Relaxed structures: In0.125Al0.875As/In0.6875Ga0.3125P on In0.875Al0.125P(001)

Each layer is strained to the substrate's lattice, and an alloy is one quasirandom cell.

Bulk In0.6875Ga0.3125P, strained in its (001) plane (5 Ga, 11 In and 16 P atoms), relaxed in r2SCAN+rVV10:
32
Lattice="8.2477 0 0 0 8.2477 0 0 0 11.3063" pbc="T T T"
In 4.143 4.14 0.621
In 8.23 4.142 0.616
Ga 4.145 8.232 0.627
In 8.231 8.227 0.623
P 2.177 0.002 2
P 6.074 8.236 2.033
P 2.063 4.12 2.059
P 6.187 4.129 2.093
In 2.103 2.06 3.534
In 6.147 2.058 3.545
In 2.106 6.187 3.523
In 6.149 6.187 3.534
P 8.244 6.196 4.942
P 0.004 2.053 4.976
P 4.122 2.167 5.097
P 4.136 6.083 5.065
In 8.229 4.143 6.444
In 4.142 8.232 6.438
In 8.227 8.23 6.436
Ga 4.137 4.145 6.458
P 2.168 4.225 7.811
P 6.182 0.002 7.938
P 6.075 4.125 7.887
P 2.061 8.148 7.86
In 2.094 2.064 9.187
Ga 6.143 2.057 9.194
Ga 2.101 6.19 9.18
Ga 6.151 6.192 9.187
P 0.003 6.174 10.402
P 8.142 2.07 10.479
P 4.126 6.282 10.518
P 4.219 1.963 10.594

A superlattice of the two layers (20 Al, 24 As, 6 Ga, 22 In and 24 P atoms), relaxed in r2SCAN:
96
Lattice="8.2477 0 0 0 8.2477 0 0 0 33.7623" pbc="T T T"
Al 0.028 4.137 0.693
Al 4.099 4.134 0.745
In 0.032 8.234 0.75
Al 4.096 8.232 0.757
As 6.199 4.226 2.037
As 2.052 4.12 2.145
As 6.091 8.148 2.145
As 2.161 0.001 2.255
In 6.178 2.09 3.544
Al 6.176 6.162 3.549
Al 2.074 2.083 3.565
Al 2.074 6.163 3.56
As 4.128 6.171 4.942
As 8.247 6.183 4.923
As 0.094 2.061 5.007
As 4.033 2.07 5.026
Al 0.015 4.138 6.325
Al 4.114 4.137 6.328
Al 0.014 8.23 6.329
Al 4.113 8.229 6.335
As 6.19 0 7.697
As 2.074 4.135 7.686
As 6.179 4.122 7.665
As 2.061 8.238 7.718
Al 6.175 6.167 9.049
Al 2.076 2.082 9.057
Al 6.176 2.08 9.055
Al 2.075 6.168 9.053
As 0.002 2.172 10.389
As 0.011 6.077 10.363
As 4.115 6.18 10.428
As 4.126 2.069 10.453
Al 4.113 4.14 11.824
In 0.025 8.236 11.817
Al 4.111 8.234 11.802
Al 0.019 4.141 11.86
As 6.17 4.224 13.18
As 6.085 8.152 13.215
As 2.174 0 13.296
As 2.089 4.127 13.26
Al 2.104 2.056 14.647
In 6.148 2.063 14.659
Al 2.1 6.194 14.651
Al 6.15 6.193 14.653
As 0.002 6.204 15.943
As 0.108 2.048 16.031
As 4.122 6.272 16.069
As 4.019 1.978 16.155
In 0.025 4.147 17.545
In 4.102 4.145 17.585
In 0.021 8.228 17.601
Ga 4.104 8.233 17.583
P 6.069 0.01 18.943
P 2.054 4.142 19.048
P 6.196 4.112 18.986
P 2.182 8.229 18.999
In 6.147 6.183 20.426
In 2.1 2.063 20.486
In 6.147 2.065 20.472
In 2.104 6.186 20.517
P 8.243 2.053 21.909
P 8.216 6.197 21.876
P 4.128 2.17 22.027
P 4.161 6.08 21.997
Ga 4.144 4.144 23.383
In 8.219 4.144 23.368
In 4.147 8.233 23.359
In 8.217 8.231 23.36
P 2.167 4.224 24.72
P 6.072 4.123 24.808
P 2.058 8.148 24.77
P 6.181 0.002 24.859
In 2.091 2.064 26.096
Ga 6.143 2.057 26.103
Ga 2.098 6.188 26.083
Ga 6.15 6.191 26.093
P 8.247 6.164 27.302
P 8.137 2.08 27.383
P 4.125 6.285 27.414
P 4.222 1.958 27.493
In 4.149 4.14 28.804
In 8.216 4.144 28.839
Ga 4.15 8.229 28.83
In 8.222 8.225 28.802
P 2.159 0.008 30.164
P 2.078 4.11 30.236
P 6.088 8.224 30.231
P 6.162 4.139 30.31
In 2.104 2.049 31.703
In 6.143 2.046 31.728
In 2.103 6.193 31.66
In 6.141 6.195 31.764
P 0.008 2.141 33.149
P 0.035 6.103 33.123
P 4.114 2.052 33.283
P 4.081 6.191 33.26
